Relaxed point defects in Ca4GeN4 (P21/c)

Each is one defect in a periodic cell, named by the atoms that it adds and removes. Nearby atoms may have rearranged, and its site needn't be the most stable one. Unless it was free, the lattice is the bulk crystal's, which may come from another functional.

One interstitial Ni atom (Ca32Ge8N32Ni, charge +1, atomic moments summing to 0.9 μB), loosely relaxed in r2SCAN:
73
Lattice="9.232 -6.027 0.011 -9.232 -6.027 -0.011 4.9414 0 -9.947" pbc="T T T"
N 5.696 -7.537 -9.826
N 5.638 -1.414 -9.825
Ca 10.075 -7.618 -9.588
Ca 0.79 -7.497 -9.517
Ge 2.586 -5.183 -9.432
Ge 11.731 -5.179 -9.403
N -1.169 -6.044 -8.866
N 1.474 -9.671 -8.8
Ca 3.892 -8.508 -8.835
N 8.185 -6.29 -8.842
N 1.592 -3.699 -8.792
Ca 3.884 -2.542 -8.787
Ca 5.653 -5.513 -8.428
Ca -3.679 -5.442 -8.446
N 2.557 -6.543 -8.093
N 11.692 -6.534 -8.062
Ca 7.062 -8.137 -7.702
Ca -2.297 -7.968 -7.716
Ni 0.075 -9.396 -7.614
Ca 0.342 -5.114 -7.248
Ca 9.605 -5.75 -7.031
N 4.886 -3.486 -6.856
N 4.769 -9.483 -6.808
Ca 2.227 -8.579 -6.462
Ca 1.891 -2.607 -6.532
N 5.908 -6.662 -6.165
Ca 3.54 -5.522 -6.181
Ca 3.532 -11.612 -6.142
N -0.776 -9.055 -6.081
N -3.436 -6.632 -6.113
N -0.665 -3.057 -6.096
Ge 4.925 -8.122 -5.468
Ge 4.842 -2.148 -5.495
Ca -2.634 -4.507 -5.44
Ca 6.596 -4.516 -5.443
N 1.742 -10.517 -5.108
N 1.75 -4.495 -5.104
N 3.299 -7.465 -4.754
N 3.188 -1.526 -4.821
Ca 7.603 -7.481 -4.529
Ca -1.677 -7.441 -4.532
Ge 0.103 -3.818 -4.454
Ge 0.117 -9.865 -4.443
N 5.717 -8.891 -3.876
N -0.901 -5.319 -3.863
N 8.334 -5.328 -3.856
N 5.653 -2.887 -3.893
Ca 1.438 -6.478 -3.791
Ca 1.447 -0.47 -3.736
Ca 3.227 -9.557 -3.397
Ca 3.159 -3.519 -3.4
N 0.01 -8.493 -3.144
N 0.018 -2.468 -3.102
Ca -4.638 -6.944 -2.698
Ca 4.592 -6.905 -2.697
Ca -2.103 -3.936 -2.298
Ca 7.074 -3.914 -2.294
N -6.772 -5.466 -1.897
N 2.405 -5.503 -1.833
Ca -0.621 -6.496 -1.574
Ca 8.514 -6.511 -1.559
Ca 1.029 -9.508 -1.246
N 3.384 -8.386 -1.225
Ca 1.038 -3.43 -1.208
N 3.341 -2.303 -1.17
N -3.164 -5.907 -1.116
N 6.005 -5.861 -1.08
Ge -6.87 -6.817 -0.556
Ge 2.406 -6.912 -0.544
Ca -5.103 -4.477 -0.441
Ca 4.034 -4.495 -0.37
N -0.816 -10.519 -0.15
N -0.712 -4.527 -0.158

One interstitial Ni atom (Ca32Ge8N32Ni, charge +3, atomic moments summing to 0.8 μB), loosely relaxed in r2SCAN:
73
Lattice="9.232 -6.027 0.011 -9.232 -6.027 -0.011 4.9414 0 -9.947" pbc="T T T"
N 5.618 -1.425 -9.857
N 5.745 -7.48 -9.775
Ca 10.019 -7.602 -9.487
Ca 0.745 -7.548 -9.525
Ge 2.548 -5.215 -9.458
Ge 11.656 -5.213 -9.366
N -1.148 -6.123 -8.887
N 1.572 -3.696 -8.865
Ca 3.861 -2.551 -8.85
Ca 3.901 -8.471 -8.752
N 1.293 -9.78 -8.697
Ca -3.703 -5.453 -8.446
N 8.173 -5.495 -8.367
Ca 5.615 -5.405 -8.446
N 2.462 -6.58 -8.11
N 11.684 -6.561 -8.029
Ca -2.299 -8 -7.778
Ni 8.932 -3.995 -7.752
Ca 6.997 -8.095 -7.646
Ca 0.321 -5.084 -7.293
N 4.901 -9.543 -6.891
N 4.814 -3.511 -6.886
Ca 9.791 -6.039 -6.572
Ca 2.051 -2.714 -6.566
Ca 1.891 -8.635 -6.502
N -0.629 -9.125 -6.193
N -3.403 -6.675 -6.158
Ca 3.512 -5.631 -6.196
Ca 3.6 -11.601 -6.123
N 5.802 -6.711 -6.145
N -0.639 -2.991 -6.123
Ca 6.609 -4.582 -5.555
Ge 4.833 -8.221 -5.505
Ca -2.61 -4.542 -5.461
Ge 4.858 -2.171 -5.534
N 1.757 -10.597 -5.072
N 1.741 -4.514 -5.119
N 3.19 -7.587 -4.819
N 3.2 -1.533 -4.843
Ca -1.653 -7.496 -4.617
Ca 7.524 -7.523 -4.515
Ge 0.097 -3.81 -4.481
Ge 0.132 -9.921 -4.43
N 5.686 -2.922 -3.952
N 5.63 -8.964 -3.895
Ca 1.384 -6.487 -3.87
N 8.326 -5.385 -3.936
N -0.901 -5.348 -3.907
Ca 1.474 -0.559 -3.644
Ca 3.184 -3.532 -3.477
Ca 3.146 -9.579 -3.407
N 0.007 -8.547 -3.138
N -0.048 -2.489 -3.104
Ca -4.593 -6.969 -2.741
Ca 4.612 -6.971 -2.743
Ca 7.065 -3.954 -2.362
Ca -2.142 -3.967 -2.323
N 2.399 -5.521 -1.912
N -6.838 -5.435 -1.858
Ca -0.765 -6.537 -1.62
Ca 8.467 -6.545 -1.552
Ca 0.95 -9.588 -1.205
Ca 1.003 -3.446 -1.248
N 3.31 -2.316 -1.249
N 3.385 -8.366 -1.139
N -3.186 -5.964 -1.129
N 5.956 -5.93 -1.054
Ge 2.243 -6.979 -0.827
Ge -6.888 -6.836 -0.575
Ca -5.114 -4.509 -0.462
Ca 4.035 -4.474 -0.53
N -0.746 -4.569 -0.198
N -0.936 -10.467 -0.123

One interstitial Fe atom (Ca32FeGe8N32, charge +2, atomic moments summing to 3.6 μB), loosely relaxed in r2SCAN:
73
Lattice="9.232 -6.027 0.011 -9.232 -6.027 -0.011 4.9414 0 -9.947" pbc="T T T"
N 5.69 -7.439 -9.781
N 5.639 -1.411 -9.847
Ca 10.039 -7.56 -9.491
Ca 0.754 -7.543 -9.527
Ge 2.545 -5.194 -9.452
Ge 11.679 -5.167 -9.39
N -1.126 -6.105 -8.885
N 1.579 -3.676 -8.85
Ca 3.866 -2.532 -8.854
N 1.259 -9.82 -8.675
Ca 3.902 -8.462 -8.731
N 8.112 -5.859 -8.734
Ca -3.734 -5.423 -8.466
Ca 5.575 -5.427 -8.404
N 2.447 -6.561 -8.108
N 11.779 -6.525 -8.055
Fe 8.722 -4.198 -7.913
Ca -2.31 -7.958 -7.771
Ca 7.014 -8.074 -7.668
Ca 0.324 -5.062 -7.297
N 4.922 -9.564 -6.891
N 4.768 -3.504 -6.85
Ca 9.89 -6.034 -6.639
Ca 2.094 -2.736 -6.556
Ca 1.753 -8.673 -6.538
N -0.717 -9.288 -6.248
Ca 3.485 -5.669 -6.174
Ca 3.625 -11.583 -6.106
N -3.395 -6.675 -6.13
N 5.786 -6.72 -6.126
N -0.632 -2.991 -6.111
Ge 4.817 -8.244 -5.506
Ca 6.55 -4.584 -5.472
Ca -2.594 -4.543 -5.468
Ge 4.858 -2.161 -5.506
N 1.735 -10.629 -5.088
N 1.747 -4.523 -5.11
N 3.158 -7.63 -4.843
N 3.199 -1.518 -4.835
Ca -1.621 -7.516 -4.632
Ge 0.095 -9.978 -4.458
Ca 7.516 -7.537 -4.503
Ge 0.107 -3.818 -4.473
N 5.609 -8.989 -3.888
N -0.895 -5.357 -3.908
N 8.311 -5.418 -3.889
N 5.684 -2.895 -3.911
Ca 1.411 -6.495 -3.812
Ca 1.476 -0.563 -3.633
Ca 3.163 -3.526 -3.465
Ca 3.085 -9.574 -3.41
N 0.032 -8.573 -3.201
N -0.027 -2.505 -3.091
Ca 4.57 -7.003 -2.704
Ca -4.581 -6.929 -2.742
Ca 7.119 -3.943 -2.352
Ca -2.127 -3.966 -2.32
N 2.426 -5.497 -1.897
N -6.844 -5.4 -1.851
Ca -0.707 -6.506 -1.581
Ca 8.482 -6.522 -1.552
N 3.329 -2.269 -1.27
Ca 0.998 -9.464 -1.18
Ca 1.039 -3.447 -1.211
N 3.357 -8.302 -1.058
N -3.18 -5.938 -1.123
N 6.011 -5.924 -1.088
Ca 4.134 -4.439 -0.652
Ge -6.874 -6.806 -0.573
Ge 2.348 -6.801 -0.553
Ca -5.112 -4.454 -0.465
N -0.744 -4.544 -0.184
N -0.903 -10.431 -0.148

One interstitial Fe atom (Ca32FeGe8N32, charge +4, atomic moments summing to 1.8 μB), loosely relaxed in r2SCAN:
73
Lattice="9.232 -6.027 0.011 -9.232 -6.027 -0.011 4.9414 0 -9.947" pbc="T T T"
N 5.623 -1.412 -9.873
N 5.758 -7.483 -9.77
Ca 10.043 -7.627 -9.503
Ca 0.75 -7.51 -9.521
Ge 2.557 -5.205 -9.461
Ge 11.673 -5.22 -9.377
N -1.144 -6.11 -8.897
N 1.582 -3.689 -8.87
Ca 3.862 -2.543 -8.868
Ca 3.9 -8.46 -8.76
N 1.268 -9.759 -8.624
Ca -3.684 -5.431 -8.451
Ca 5.565 -5.404 -8.441
N 8.076 -5.298 -8.177
N 2.49 -6.566 -8.108
N 11.669 -6.542 -8.035
Ca -2.341 -7.981 -7.826
Fe 8.978 -3.933 -7.74
Ca 6.969 -8.109 -7.63
Ca 0.318 -5.072 -7.288
N 4.88 -9.524 -6.878
N 4.814 -3.502 -6.899
Ca 2.078 -2.723 -6.571
Ca 9.825 -6.053 -6.514
Ca 1.973 -8.606 -6.449
N -0.592 -9.126 -6.257
N -3.388 -6.666 -6.175
Ca 3.523 -5.616 -6.176
Ca 3.622 -11.598 -6.127
N 5.81 -6.704 -6.133
N -0.64 -2.986 -6.127
Ca 6.638 -4.581 -5.59
Ge 4.846 -8.205 -5.483
Ca -2.605 -4.538 -5.451
Ge 4.877 -2.164 -5.55
N 1.778 -10.594 -5.057
N 1.749 -4.5 -5.111
N 3.221 -1.526 -4.858
N 3.211 -7.562 -4.778
Ca -1.624 -7.489 -4.652
Ca 7.532 -7.52 -4.512
Ge 0.104 -3.8 -4.482
Ge 0.184 -9.96 -4.353
N 5.721 -2.907 -3.976
N 5.644 -8.956 -3.884
Ca 1.389 -6.462 -3.861
N 8.34 -5.387 -3.928
N -0.894 -5.343 -3.905
Ca 1.519 -0.59 -3.629
Ca 3.213 -3.518 -3.491
Ca 3.185 -9.58 -3.386
N 0.026 -8.541 -3.156
N -0.039 -2.478 -3.108
Ca -4.557 -6.962 -2.754
Ca 4.627 -6.951 -2.745
Ca 7.052 -3.951 -2.37
Ca -2.13 -3.948 -2.317
N 2.399 -5.511 -1.883
N -6.845 -5.416 -1.858
Ca -0.777 -6.524 -1.624
Ca 8.494 -6.543 -1.575
Ca 1.006 -3.443 -1.255
N 3.323 -2.301 -1.275
Ca 0.946 -9.594 -1.2
N 3.401 -8.361 -1.142
N -3.177 -5.958 -1.13
N 5.919 -5.874 -1.036
Ge 2.228 -7.004 -0.862
Ge -6.878 -6.824 -0.587
Ca -5.106 -4.509 -0.467
Ca 4.015 -4.447 -0.536
N -0.742 -4.56 -0.209
N -0.943 -10.458 -0.124

One interstitial Fe atom (Ca32FeGe8N32, atomic moments summing to 2.2 μB), loosely relaxed in r2SCAN:
73
Lattice="9.232 -6.027 0.011 -9.232 -6.027 -0.011 4.9414 0 -9.947" pbc="T T T"
N 5.707 -7.542 -9.826
N 5.633 -1.398 -9.849
Ca 10.094 -7.615 -9.597
Ca 0.775 -7.484 -9.488
Ge 2.603 -5.173 -9.439
Ge 11.725 -5.163 -9.41
N 8.214 -6.363 -8.854
N -1.205 -5.991 -8.897
Ca 3.907 -8.506 -8.821
N 1.595 -3.702 -8.784
Ca 3.89 -2.542 -8.784
N 1.486 -9.698 -8.743
Ca 5.714 -5.486 -8.434
Ca -3.69 -5.45 -8.447
N 2.602 -6.535 -8.122
N 11.724 -6.536 -8.083
Ca 7.084 -8.158 -7.714
Ca -2.309 -7.983 -7.745
Fe 0.025 -9.29 -7.587
Ca 0.333 -5.157 -7.251
Ca 9.607 -5.656 -7.067
N 4.773 -9.497 -6.8
N 4.858 -3.49 -6.844
Ca 2.214 -8.591 -6.465
Ca 1.864 -2.603 -6.533
N 5.919 -6.674 -6.185
Ca 3.537 -5.523 -6.201
Ca 3.516 -11.616 -6.146
N -3.447 -6.634 -6.105
N -0.677 -3.104 -6.096
N -0.835 -9.147 -6.002
Ge 4.931 -8.123 -5.475
Ge 4.832 -2.15 -5.493
Ca -2.638 -4.519 -5.436
Ca 6.573 -4.527 -5.427
N 1.742 -10.519 -5.074
N 1.748 -4.506 -5.107
N 3.31 -7.457 -4.76
N 3.177 -1.528 -4.825
Ca -1.668 -7.459 -4.549
Ca 7.621 -7.486 -4.55
Ge 0.099 -3.842 -4.454
Ge 0.106 -9.872 -4.414
N 5.734 -8.882 -3.881
N 5.642 -2.885 -3.886
Ca 1.442 -6.489 -3.793
N -0.903 -5.336 -3.849
N 8.326 -5.337 -3.808
Ca 1.445 -0.472 -3.731
Ca 3.239 -9.558 -3.404
Ca 3.169 -3.518 -3.395
N 0 -8.494 -3.113
N 0.018 -2.482 -3.112
Ca -4.623 -6.928 -2.708
Ca 4.594 -6.889 -2.698
Ca -2.092 -3.936 -2.299
Ca 7.064 -3.899 -2.28
N -6.75 -5.448 -1.924
N 2.403 -5.505 -1.825
Ca -0.614 -6.503 -1.569
Ca 8.485 -6.509 -1.564
N 3.399 -8.39 -1.257
Ca 1.036 -9.518 -1.239
Ca 1.054 -3.415 -1.204
N 3.344 -2.272 -1.225
N -3.166 -5.892 -1.115
N 6.002 -5.854 -1.087
Ge -6.871 -6.797 -0.582
Ge 2.423 -6.93 -0.549
Ca -5.095 -4.464 -0.449
Ca 3.99 -4.462 -0.298
N -0.818 -10.51 -0.158
N -0.699 -4.513 -0.17

One interstitial Fe atom (Ca32FeGe8N32, charge +1, atomic moments summing to 2.9 μB), loosely relaxed in r2SCAN:
73
Lattice="9.232 -6.027 0.011 -9.232 -6.027 -0.011 4.9414 0 -9.947" pbc="T T T"
N 5.714 -7.541 -9.817
N 5.632 -1.4 -9.833
Ca 10.09 -7.626 -9.608
Ca 0.801 -7.479 -9.549
Ge 2.598 -5.185 -9.437
Ge 11.722 -5.171 -9.409
N -1.175 -6.034 -8.875
Ca 3.909 -8.49 -8.828
N 8.215 -6.319 -8.844
N 1.597 -3.706 -8.796
Ca 3.877 -2.546 -8.797
N 1.456 -9.713 -8.721
Ca -3.703 -5.422 -8.455
Ca 5.71 -5.492 -8.428
N 2.549 -6.55 -8.104
N 11.717 -6.538 -8.083
Ca 7.077 -8.148 -7.709
Ca -2.368 -7.942 -7.715
Fe 0.007 -9.348 -7.589
Ca 0.342 -5.138 -7.253
Ca 9.626 -5.803 -7.037
N 4.863 -3.476 -6.851
N 4.778 -9.487 -6.812
Ca 2.257 -8.589 -6.47
Ca 1.904 -2.632 -6.534
N 5.915 -6.665 -6.181
Ca 3.542 -5.527 -6.197
Ca 3.526 -11.613 -6.145
N -3.451 -6.623 -6.089
N -0.65 -3.057 -6.097
N -0.841 -9.082 -6.023
Ge 4.936 -8.122 -5.474
Ge 4.828 -2.146 -5.485
Ca -2.626 -4.507 -5.441
Ca 6.573 -4.518 -5.427
N 1.726 -10.512 -5.122
N 1.759 -4.502 -5.103
N 3.31 -7.465 -4.759
N 3.173 -1.523 -4.822
Ca 7.614 -7.479 -4.536
Ca -1.687 -7.438 -4.516
Ge 0.112 -3.821 -4.455
Ge 0.108 -9.861 -4.431
N 5.729 -8.885 -3.881
N -0.893 -5.32 -3.867
N 5.634 -2.884 -3.881
Ca 1.445 -6.482 -3.795
N 8.33 -5.326 -3.839
Ca 1.441 -0.467 -3.736
Ca 3.231 -9.558 -3.406
Ca 3.16 -3.518 -3.393
N 0.012 -8.49 -3.132
N 0.022 -2.469 -3.102
Ca -4.64 -6.931 -2.708
Ca 4.6 -6.901 -2.707
Ca -2.092 -3.938 -2.305
Ca 7.072 -3.907 -2.293
N -6.77 -5.46 -1.906
N 2.393 -5.506 -1.82
Ca -0.594 -6.492 -1.571
Ca 8.504 -6.506 -1.564
Ca 1.031 -9.51 -1.245
N 3.396 -8.39 -1.244
Ca 1.044 -3.421 -1.204
N 3.349 -2.293 -1.176
N -3.154 -5.9 -1.126
N 6 -5.851 -1.087
Ge -6.869 -6.809 -0.559
Ge 2.421 -6.926 -0.546
Ca -5.1 -4.473 -0.447
Ca 4.02 -4.498 -0.356
N -0.833 -10.495 -0.154
N -0.697 -4.531 -0.154

One interstitial Fe atom (Ca32FeGe8N32, charge +3, atomic moments summing to 2.7 μB), loosely relaxed in r2SCAN:
73
Lattice="9.232 -6.027 0.011 -9.232 -6.027 -0.011 4.9414 0 -9.947" pbc="T T T"
N 5.622 -1.418 -9.861
N 5.732 -7.48 -9.779
Ca 10.021 -7.6 -9.484
Ca 0.743 -7.545 -9.526
Ge 2.549 -5.213 -9.46
Ge 11.656 -5.212 -9.377
N -1.142 -6.118 -8.891
N 1.574 -3.693 -8.87
Ca 3.859 -2.55 -8.866
Ca 3.898 -8.466 -8.744
N 1.271 -9.799 -8.644
Ca -3.722 -5.431 -8.456
N 8.164 -5.553 -8.36
Ca 5.606 -5.406 -8.441
N 2.46 -6.574 -8.11
N 11.711 -6.557 -8.043
Ca -2.326 -7.967 -7.792
Fe 8.905 -4.039 -7.778
Ca 7.009 -8.066 -7.647
Ca 0.317 -5.075 -7.295
N 4.896 -9.545 -6.889
N 4.804 -3.505 -6.889
Ca 2.075 -2.727 -6.571
Ca 1.874 -8.635 -6.489
Ca 9.832 -6.07 -6.547
N -0.627 -9.161 -6.22
N -3.404 -6.668 -6.151
Ca 3.511 -5.638 -6.19
Ca 3.605 -11.595 -6.121
N 5.794 -6.715 -6.135
N -0.63 -2.979 -6.124
Ge 4.828 -8.225 -5.502
Ca 6.605 -4.587 -5.549
Ca -2.602 -4.538 -5.471
Ge 4.86 -2.168 -5.535
N 1.758 -10.602 -5.057
N 1.745 -4.513 -5.116
N 3.185 -7.59 -4.812
N 3.201 -1.53 -4.849
Ca -1.639 -7.5 -4.632
Ca 7.52 -7.526 -4.51
Ge 0.103 -3.807 -4.483
Ge 0.135 -9.941 -4.411
N 5.692 -2.917 -3.956
N 5.627 -8.974 -3.893
Ca 1.384 -6.486 -3.861
N 8.324 -5.393 -3.925
N -0.899 -5.347 -3.914
Ca 1.489 -0.569 -3.633
Ca 3.194 -3.529 -3.481
Ca 3.148 -9.579 -3.4
N -0.002 -8.555 -3.146
N -0.044 -2.488 -3.104
Ca -4.581 -6.964 -2.748
Ca 4.609 -6.974 -2.748
Ca 7.065 -3.953 -2.364
Ca -2.134 -3.968 -2.324
N 2.392 -5.518 -1.906
N -6.841 -5.426 -1.856
Ca -0.756 -6.535 -1.617
Ca 8.473 -6.541 -1.562
N 3.315 -2.306 -1.271
Ca 0.951 -9.572 -1.201
Ca 1.007 -3.446 -1.246
N 3.381 -8.359 -1.134
N -3.184 -5.963 -1.13
N 5.945 -5.918 -1.057
Ge 2.252 -6.963 -0.796
Ge -6.883 -6.829 -0.58
Ca -5.113 -4.503 -0.463
Ca 4.033 -4.474 -0.55
N -0.743 -4.569 -0.201
N -0.945 -10.454 -0.13
